Relaxed structures from a DFT study of Y on Ir's site at the 1/2⟨110⟩ 60° dislocation in Ir (Fm-3m)

They can include metastable forms and reference structures, such as a clean host or a free molecule. Learned potentials proposed many of the starting structures, and made any amorphous part.

The defect in the dipole's cell (Ir629Y), relaxed in PBEsol with the first 417 atoms held:
630
Lattice="41.2196 0 -0.6772 1.2199 26.5685 0.7014 0 0 8.1259" pbc="T T T"
Ir 34.02 0.874 -0.262
Ir 29.19 1.041 -0.292
Ir 24.336 1.26 -0.314
Ir 38.848 0.854 -0.192
Ir 35.643 3.057 -0.193
Ir 30.854 3.17 -0.224
Ir 26.027 3.374 -0.24
Ir 32.51 5.323 -0.163
Ir 27.737 5.492 -0.171
Ir 22.82 5.698 -0.175
Ir 40.429 3.069 -0.131
Ir 37.247 5.254 -0.142
Ir 24.94 7.872 -0.109
Ir 20.484 8.04 -0.073
Ir 26.536 10.019 -0.053
Ir 16.011 7.983 0.024
Ir 21.998 10.23 -0.01
Ir 23.564 12.403 0.025
Ir 17.475 10.246 0.074
Ir 19.005 12.484 0.07
Ir 15.953 14.682 0.139
Ir 20.551 14.695 0.09
Ir 22.118 16.889 0.12
Ir 12.946 10.178 0.213
Ir 14.444 12.432 0.158
Ir 11.351 14.57 0.23
Ir 23.715 19.074 0.159
Ir 25.382 21.24 0.206
Ir 11.497 7.925 0.259
Ir 9.859 12.287 0.304
Ir 27.056 23.379 0.269
Ir 28.732 25.497 0.338
Ir 23.893 25.694 0.313
Ir 8.376 9.992 0.387
Ir 5.27 12.09 0.448
Ir 6.76 14.384 0.36
Ir 2.274 7.549 0.544
Ir 6.922 7.704 0.468
Ir 3.773 9.811 0.503
Ir 2.463 0.949 0.604
Ir 3.997 3.19 0.607
Ir 0.762 5.301 0.563
Ir 5.506 5.436 0.586
Ir 7.292 1.122 0.678
Ir 8.803 3.365 0.669
Ir 10.305 5.602 0.677
Ir 12.145 1.304 0.775
Ir 17.028 1.386 0.948
Ir 13.699 3.519 0.879
Ir 21.9 1.357 1.022
Ir 18.641 3.585 1.041
Ir 36.431 0.846 1.119
Ir 31.609 0.943 1.074
Ir 26.766 1.15 1.052
Ir 33.252 3.097 1.143
Ir 28.447 3.265 1.122
Ir 23.597 3.489 1.104
Ir 15.245 5.711 1.092
Ir 38.034 3.048 1.187
Ir 34.88 5.274 1.2
Ir 39.614 5.263 1.228
Ir 30.131 5.398 1.186
Ir 25.317 5.599 1.183
Ir 20.22 5.746 1.175
Ir 27.206 7.746 1.238
Ir 18.258 8.008 1.315
Ir 22.705 7.995 1.259
Ir 24.265 10.141 1.319
Ir 2.131 25.277 1.271
Ir 19.733 10.259 1.379
Ir 21.284 12.469 1.398
Ir 22.851 14.649 1.43
Ir 5.482 23.209 1.39
Ir 6.988 25.452 1.382
Ir 13.752 7.978 1.495
Ir 15.216 10.219 1.49
Ir 16.726 12.467 1.462
Ir 13.652 14.636 1.533
Ir 18.251 14.704 1.465
Ir 24.428 16.827 1.468
Ir 15.171 16.891 1.512
Ir 19.802 16.921 1.481
Ir 12.038 19.034 1.535
Ir 16.707 19.131 1.51
Ir 21.382 19.122 1.511
Ir 8.789 21.141 1.481
Ir 13.537 21.285 1.504
Ir 18.272 21.353 1.531
Ir 10.291 23.387 1.456
Ir 15.081 23.522 1.514
Ir 11.82 25.629 1.454
Ir 12.154 12.372 1.579
Ir 9.054 14.484 1.645
Ir 10.546 16.768 1.584
Ir 7.398 18.868 1.626
Ir 23.007 21.306 1.554
Ir 24.653 23.467 1.613
Ir 19.867 23.557 1.579
Ir 16.652 25.742 1.564
Ir 21.483 25.749 1.647
Ir 9.222 7.81 1.74
Ir 10.664 10.097 1.656
Ir 7.565 12.187 1.735
Ir 5.95 16.577 1.71
Ir 26.309 25.604 1.682
Ir 6.079 9.893 1.807
Ir 0.049 0.886 1.904
Ir 1.602 3.119 1.934
Ir 3.131 5.362 1.928
Ir 4.603 7.618 1.871
Ir 4.875 1.031 1.997
Ir 6.399 3.274 1.99
Ir 7.892 5.521 1.958
Ir 9.719 1.218 2.072
Ir 11.224 3.461 2.081
Ir 14.583 1.353 2.225
Ir 19.468 1.397 2.347
Ir 16.165 3.555 2.34
Ir 12.782 5.647 2.277
Ir 34.02 0.874 2.447
Ir 29.19 1.041 2.416
Ir 24.336 1.26 2.395
Ir 21.138 3.581 2.435
Ir 38.848 0.854 2.517
Ir 35.643 3.057 2.515
Ir 30.854 3.17 2.485
Ir 26.027 3.374 2.469
Ir 32.51 5.323 2.546
Ir 27.737 5.492 2.538
Ir 17.706 5.741 2.507
Ir 22.82 5.698 2.534
Ir 40.429 3.069 2.577
Ir 37.247 5.254 2.567
Ir 24.94 7.872 2.6
Ir 20.484 8.04 2.636
Ir 16.011 7.983 2.732
Ir 26.536 10.019 2.656
Ir 21.998 10.23 2.698
Ir 23.564 12.403 2.733
Ir 4.559 25.355 2.693
Ir 17.475 10.246 2.783
Ir 19.005 12.484 2.778
Ir 15.953 14.682 2.848
Ir 20.551 14.695 2.799
Ir 17.486 16.921 2.847
Ir 22.118 16.889 2.828
Ir 6.395 21.055 2.807
Ir 11.166 21.22 2.848
Ir 7.888 23.301 2.78
Ir 12.688 23.464 2.837
Ir 9.407 25.544 2.772
Ir 12.946 10.178 2.922
Ir 14.444 12.432 2.867
Ir 11.351 14.57 2.938
Ir 12.857 16.839 2.896
Ir 9.711 18.96 2.923
Ir 14.371 19.093 2.871
Ir 19.045 19.142 2.863
Ir 23.715 19.074 2.867
Ir 25.382 21.24 2.915
Ir 15.905 21.333 2.87
Ir 20.639 21.343 2.898
Ir 17.475 23.554 2.904
Ir 14.233 25.7 2.857
Ir 11.497 7.925 2.968
Ir 9.859 12.287 3.013
Ir 8.244 16.68 2.993
Ir 27.056 23.379 2.977
Ir 22.258 23.529 2.953
Ir 28.732 25.497 3.046
Ir 23.893 25.694 3.022
Ir 19.07 25.762 2.969
Ir 8.376 9.992 3.096
Ir 6.76 14.384 3.069
Ir 6.922 7.704 3.177
Ir 3.773 9.811 3.212
Ir 5.27 12.09 3.156
Ir 2.463 0.949 3.312
Ir 3.997 3.19 3.316
Ir 0.762 5.301 3.272
Ir 5.506 5.436 3.295
Ir 2.274 7.549 3.253
Ir 7.292 1.122 3.386
Ir 8.803 3.365 3.377
Ir 10.305 5.602 3.386
Ir 12.145 1.304 3.484
Ir 13.699 3.519 3.587
Ir 17.028 1.386 3.657
Ir 21.9 1.357 3.731
Ir 18.641 3.585 3.749
Ir 36.431 0.846 3.828
Ir 31.609 0.943 3.783
Ir 26.766 1.15 3.761
Ir 28.447 3.265 3.831
Ir 23.597 3.489 3.813
Ir 15.245 5.711 3.801
Ir 38.034 3.048 3.895
Ir 33.252 3.097 3.852
Ir 34.88 5.274 3.908
Ir 39.614 5.263 3.937
Ir 30.131 5.398 3.894
Ir 25.317 5.599 3.892
Ir 20.22 5.746 3.883
Ir 27.206 7.746 3.947
Ir 18.258 8.008 4.023
Ir 22.705 7.995 3.968
Ir 24.265 10.141 4.028
Ir 2.131 25.277 3.98
Ir 19.733 10.259 4.088
Ir 21.284 12.469 4.106
Ir 22.851 14.649 4.139
Ir 5.482 23.209 4.098
Ir 6.988 25.452 4.091
Ir 13.752 7.978 4.203
Ir 15.216 10.219 4.199
Ir 16.726 12.467 4.17
Ir 13.652 14.636 4.241
Ir 18.251 14.704 4.174
Ir 24.428 16.827 4.177
Ir 15.171 16.891 4.221
Ir 19.802 16.921 4.19
Ir 12.038 19.034 4.244
Ir 16.707 19.132 4.218
Ir 21.382 19.122 4.219
Ir 8.789 21.141 4.19
Ir 13.537 21.285 4.213
Ir 18.272 21.353 4.239
Ir 10.291 23.387 4.164
Ir 15.081 23.522 4.222
Ir 11.82 25.629 4.163
Ir 12.154 12.372 4.288
Ir 10.546 16.768 4.292
Ir 7.398 18.868 4.335
Ir 23.007 21.306 4.263
Ir 24.653 23.467 4.322
Ir 19.867 23.557 4.287
Ir 16.652 25.742 4.273
Ir 9.222 7.81 4.449
Ir 10.664 10.097 4.365
Ir 7.565 12.187 4.444
Ir 9.054 14.484 4.353
Ir 5.95 16.577 4.419
Ir 26.309 25.604 4.39
Ir 21.483 25.749 4.355
Ir 6.079 9.893 4.516
Ir 0.049 0.886 4.613
Ir 1.602 3.119 4.642
Ir 3.131 5.362 4.637
Ir 4.603 7.618 4.579
Ir 4.875 1.031 4.705
Ir 6.399 3.274 4.699
Ir 7.892 5.521 4.667
Ir 9.719 1.218 4.78
Ir 11.224 3.461 4.79
Ir 14.583 1.353 4.933
Ir 16.165 3.555 5.048
Ir 12.782 5.647 4.985
Ir 29.19 1.041 5.125
Ir 24.336 1.26 5.103
Ir 19.468 1.397 5.056
Ir 21.138 3.581 5.144
Ir 34.02 0.874 5.156
Ir 38.848 0.854 5.226
Ir 35.643 3.057 5.224
Ir 30.854 3.17 5.194
Ir 26.027 3.374 5.178
Ir 27.737 5.492 5.246
Ir 17.706 5.741 5.216
Ir 22.82 5.698 5.243
Ir 40.429 3.069 5.286
Ir 32.51 5.323 5.254
Ir 37.247 5.254 5.275
Ir 24.94 7.872 5.308
Ir 20.484 8.04 5.344
Ir 16.011 7.983 5.441
Ir 26.536 10.019 5.365
Ir 21.998 10.23 5.407
Ir 23.564 12.403 5.442
Ir 4.559 25.355 5.402
Ir 17.475 10.246 5.492
Ir 19.005 12.484 5.487
Ir 20.551 14.695 5.508
Ir 22.118 16.889 5.537
Ir 6.395 21.055 5.516
Ir 7.888 23.301 5.489
Ir 12.688 23.464 5.546
Ir 9.407 25.544 5.481
Ir 12.946 10.178 5.63
Ir 14.444 12.432 5.576
Ir 11.351 14.57 5.647
Ir 15.953 14.682 5.556
Ir 12.857 16.839 5.605
Ir 17.486 16.921 5.556
Ir 9.711 18.96 5.631
Ir 14.371 19.093 5.58
Ir 19.045 19.142 5.572
Ir 23.715 19.074 5.576
Ir 11.166 21.22 5.557
Ir 25.382 21.24 5.623
Ir 15.905 21.333 5.579
Ir 20.639 21.343 5.607
Ir 17.475 23.554 5.613
Ir 14.233 25.7 5.565
Ir 11.497 7.925 5.676
Ir 9.859 12.287 5.722
Ir 8.244 16.68 5.702
Ir 27.056 23.379 5.686
Ir 22.258 23.529 5.662
Ir 23.893 25.694 5.73
Ir 19.07 25.762 5.678
Ir 8.376 9.992 5.804
Ir 6.76 14.384 5.778
Ir 28.732 25.497 5.755
Ir 6.922 7.704 5.885
Ir 3.773 9.811 5.921
Ir 5.27 12.09 5.865
Ir 2.463 0.949 6.021
Ir 3.997 3.19 6.024
Ir 0.762 5.301 5.981
Ir 5.506 5.436 6.003
Ir 2.274 7.549 5.961
Ir 7.292 1.122 6.095
Ir 8.803 3.365 6.086
Ir 10.305 5.602 6.094
Ir 12.145 1.304 6.192
Ir 13.699 3.519 6.296
Ir 17.028 1.386 6.366
Ir 21.9 1.357 6.439
Ir 36.431 0.846 6.537
Ir 31.609 0.943 6.492
Ir 26.766 1.15 6.47
Ir 28.447 3.265 6.539
Ir 23.597 3.489 6.521
Ir 18.641 3.585 6.458
Ir 15.245 5.711 6.509
Ir 38.034 3.048 6.604
Ir 33.252 3.097 6.561
Ir 34.88 5.274 6.617
Ir 39.614 5.263 6.645
Ir 30.131 5.398 6.603
Ir 25.317 5.599 6.6
Ir 20.22 5.746 6.592
Ir 27.206 7.746 6.655
Ir 18.258 8.008 6.732
Ir 22.705 7.995 6.677
Ir 24.265 10.141 6.737
Ir 2.131 25.277 6.689
Ir 19.733 10.259 6.796
Ir 21.284 12.469 6.815
Ir 22.851 14.649 6.848
Ir 5.482 23.209 6.807
Ir 6.988 25.452 6.799
Ir 13.752 7.978 6.912
Ir 15.216 10.219 6.908
Ir 16.726 12.467 6.879
Ir 18.251 14.704 6.882
Ir 24.428 16.827 6.886
Ir 15.171 16.891 6.929
Ir 19.802 16.921 6.899
Ir 16.707 19.132 6.927
Ir 21.382 19.122 6.928
Ir 8.789 21.141 6.899
Ir 13.537 21.285 6.922
Ir 18.272 21.353 6.948
Ir 10.291 23.387 6.873
Ir 15.081 23.522 6.931
Ir 11.82 25.629 6.871
Ir 12.154 12.372 6.997
Ir 13.652 14.636 6.95
Ir 10.546 16.768 7.001
Ir 7.398 18.868 7.043
Ir 12.038 19.034 6.952
Ir 23.007 21.306 6.971
Ir 24.653 23.467 7.03
Ir 19.867 23.557 6.996
Ir 16.652 25.742 6.982
Ir 10.664 10.097 7.074
Ir 9.054 14.484 7.062
Ir 5.95 16.577 7.128
Ir 26.309 25.604 7.099
Ir 21.483 25.749 7.064
Ir 9.222 7.81 7.158
Ir 6.079 9.893 7.224
Ir 7.565 12.187 7.153
Ir 0.049 0.886 7.322
Ir 3.131 5.362 7.346
Ir 4.603 7.618 7.288
Ir 4.875 1.031 7.414
Ir 1.602 3.119 7.351
Ir 6.399 3.274 7.407
Ir 7.892 5.521 7.376
Ir 9.719 1.218 7.489
Ir 11.224 3.461 7.498
Ir 14.583 1.353 7.642
Ir 12.782 5.647 7.694
Ir 19.468 1.397 7.765
Ir 16.165 3.555 7.757
Ir 21.138 3.581 7.852
Ir 17.706 5.741 7.925
Ir 4.559 25.355 8.11
Ir 6.395 21.055 8.225
Ir 7.888 23.301 8.198
Ir 9.407 25.544 8.19
Ir 12.857 16.839 8.313
Ir 17.486 16.921 8.265
Ir 9.711 18.96 8.34
Ir 14.371 19.093 8.289
Ir 19.045 19.142 8.28
Ir 11.166 21.22 8.266
Ir 15.905 21.333 8.287
Ir 20.639 21.343 8.316
Ir 12.688 23.464 8.254
Ir 17.475 23.554 8.321
Ir 14.233 25.7 8.274
Ir 8.244 16.68 8.411
Ir 22.258 23.529 8.371
Ir 19.07 25.762 8.387
Ir 34.147 7.497 -0.119
Ir 38.823 7.465 -0.116
Ir 29.501 7.639 -0.12
Ir 35.734 9.692 -0.086
Ir 40.367 9.702 -0.112
Ir 31.112 9.806 -0.074
Ir 37.293 11.897 -0.066
Ir 38.812 14.149 -0.053
Ir 40.349 16.381 -0.077
Ir 41.809 18.629 -0.053
Ir 32.677 11.949 -0.036
Ir 28.114 12.177 -0.008
Ir 34.242 14.108 -0.002
Ir 29.702 14.344 0.035
Y 35.82 16.394 0.025
Ir 25.143 14.57 0.064
Ir 31.27 16.5 0.083
Ir 26.721 16.739 0.108
Ir 32.845 18.62 0.14
Ir 37.333 18.69 0.111
Ir 28.332 18.901 0.159
Ir 35.263 20.898 0.222
Ir 30.181 21.046 0.211
Ir 40.244 20.887 0.267
Ir 36.847 23.037 0.344
Ir 31.9 23.152 0.287
Ir 3.667 16.477 0.445
Ir 38.472 25.222 0.428
Ir 33.594 25.283 0.365
Ir 2.173 14.21 0.514
Ir 41.782 23.076 0.462
Ir 0.671 11.952 0.552
Ir 36.484 7.467 1.238
Ir 41.159 7.495 1.234
Ir 31.816 7.553 1.234
Ir 33.42 9.727 1.277
Ir 38.053 9.673 1.255
Ir 28.816 9.9 1.288
Ir 34.989 11.915 1.31
Ir 39.59 11.915 1.263
Ir 30.395 12.069 1.335
Ir 36.55 14.082 1.348
Ir 41.103 14.16 1.252
Ir 3.973 20.986 1.343
Ir 25.839 12.298 1.362
Ir 31.978 14.23 1.373
Ir 27.426 14.461 1.405
Ir 33.505 16.407 1.448
Ir 38.123 16.373 1.358
Ir 39.561 18.623 1.406
Ir 28.998 16.627 1.45
Ir 35.041 18.65 1.515
Ir 30.603 18.78 1.508
Ir 26.031 19 1.513
Ir 32.659 20.931 1.568
Ir 37.782 20.884 1.607
Ir 27.772 21.152 1.565
Ir 29.473 23.273 1.631
Ir 39.327 23.05 1.741
Ir 34.341 23.06 1.657
Ir 36.029 25.225 1.745
Ir 31.161 25.384 1.704
Ir 4.467 14.286 1.794
Ir 40.914 25.246 1.845
Ir 1.462 9.746 1.894
Ir 2.972 12.01 1.859
Ir 1.396 16.411 1.882
Ir 2.842 18.655 1.854
Ir 1.481 20.939 2.417
Ir 34.147 7.496 2.59
Ir 38.823 7.466 2.594
Ir 29.501 7.639 2.589
Ir 35.733 9.683 2.623
Ir 40.369 9.699 2.595
Ir 31.112 9.807 2.636
Ir 40.371 16.379 2.639
Ir 37.299 11.871 2.652
Ir 32.69 11.979 2.674
Ir 28.114 12.177 2.701
Ir 38.824 14.134 2.656
Ir 34.266 14.164 2.701
Ir 29.7 14.34 2.743
Ir 41.812 18.637 2.66
Ir 3.048 23.115 2.666
Ir 25.143 14.569 2.772
Ir 35.816 16.363 2.754
Ir 31.248 16.509 2.81
Ir 26.72 16.739 2.818
Ir 37.299 18.577 2.784
Ir 32.831 18.638 2.863
Ir 28.327 18.901 2.865
Ir 35.265 20.921 2.946
Ir 30.182 21.047 2.92
Ir 40.24 20.884 2.98
Ir 31.9 23.154 2.996
Ir 5.108 18.754 3.08
Ir 36.856 23.043 3.056
Ir 38.471 25.223 3.136
Ir 33.594 25.286 3.073
Ir 2.175 14.209 3.221
Ir 3.668 16.476 3.155
Ir 41.78 23.074 3.171
Ir 0.672 11.95 3.259
Ir 36.485 7.463 3.946
Ir 41.16 7.496 3.943
Ir 31.818 7.555 3.942
Ir 33.42 9.733 3.983
Ir 38.052 9.681 3.966
Ir 28.817 9.902 3.997
Ir 34.992 11.922 4.015
Ir 39.597 11.913 3.971
Ir 30.398 12.069 4.042
Ir 36.542 14.129 4.04
Ir 41.111 14.15 3.959
Ir 38.086 16.361 4.045
Ir 25.838 12.298 4.071
Ir 31.981 14.234 4.082
Ir 27.423 14.464 4.114
Ir 33.548 16.402 4.124
Ir 39.544 18.621 4.113
Ir 3.974 20.985 4.052
Ir 29.004 16.626 4.162
Ir 35.071 18.602 4.191
Ir 30.593 18.786 4.218
Ir 26.032 19.002 4.223
Ir 32.679 20.943 4.278
Ir 37.772 20.86 4.295
Ir 27.771 21.152 4.273
Ir 29.473 23.272 4.34
Ir 39.323 23.048 4.449
Ir 34.349 23.066 4.366
Ir 31.16 25.383 4.412
Ir 4.467 14.285 4.503
Ir 36.029 25.23 4.454
Ir 1.462 9.746 4.603
Ir 2.973 12.01 4.568
Ir 1.389 16.409 4.593
Ir 2.846 18.651 4.561
Ir 40.91 25.244 4.554
Ir 1.48 20.936 5.124
Ir 34.147 7.496 5.298
Ir 38.823 7.466 5.3
Ir 29.501 7.639 5.297
Ir 35.733 9.685 5.331
Ir 40.368 9.699 5.306
Ir 31.112 9.806 5.343
Ir 37.301 11.87 5.335
Ir 40.373 16.374 5.317
Ir 32.69 11.978 5.384
Ir 28.113 12.177 5.409
Ir 38.827 14.13 5.355
Ir 34.264 14.166 5.428
Ir 35.823 16.353 5.42
Ir 41.806 18.634 5.368
Ir 3.048 23.114 5.374
Ir 29.698 14.339 5.452
Ir 25.142 14.569 5.482
Ir 31.25 16.504 5.489
Ir 26.72 16.739 5.524
Ir 32.834 18.634 5.547
Ir 37.292 18.582 5.537
Ir 28.327 18.901 5.578
Ir 35.271 20.931 5.629
Ir 30.182 21.047 5.628
Ir 40.242 20.885 5.688
Ir 31.901 23.154 5.705
Ir 5.108 18.754 5.789
Ir 36.851 23.049 5.758
Ir 38.469 25.223 5.845
Ir 33.594 25.284 5.783
Ir 2.175 14.209 5.933
Ir 3.668 16.475 5.861
Ir 41.784 23.075 5.879
Ir 0.672 11.95 5.971
Ir 36.483 7.466 6.655
Ir 41.159 7.495 6.652
Ir 31.816 7.553 6.651
Ir 33.419 9.729 6.69
Ir 38.053 9.674 6.677
Ir 28.816 9.9 6.706
Ir 34.99 11.917 6.721
Ir 39.589 11.914 6.682
Ir 30.394 12.068 6.749
Ir 36.554 14.078 6.72
Ir 41.103 14.161 6.671
Ir 38.128 16.356 6.714
Ir 25.839 12.298 6.78
Ir 31.976 14.228 6.791
Ir 27.425 14.461 6.822
Ir 33.506 16.398 6.81
Ir 39.553 18.619 6.817
Ir 3.975 20.985 6.761
Ir 28.998 16.628 6.872
Ir 35.043 18.672 6.882
Ir 30.604 18.781 6.925
Ir 26.03 19 6.932
Ir 32.656 20.929 6.985
Ir 37.787 20.897 6.98
Ir 27.771 21.152 6.982
Ir 29.473 23.273 7.049
Ir 34.342 23.059 7.08
Ir 31.161 25.384 7.121
Ir 4.467 14.287 7.212
Ir 39.33 23.054 7.16
Ir 36.028 25.225 7.163
Ir 1.462 9.746 7.312
Ir 2.972 12.01 7.277
Ir 1.394 16.412 7.303
Ir 2.842 18.654 7.268
Ir 40.914 25.246 7.261
Ir 1.482 20.936 7.834
Ir 3.048 23.115 8.082
Ir 5.107 18.754 8.497
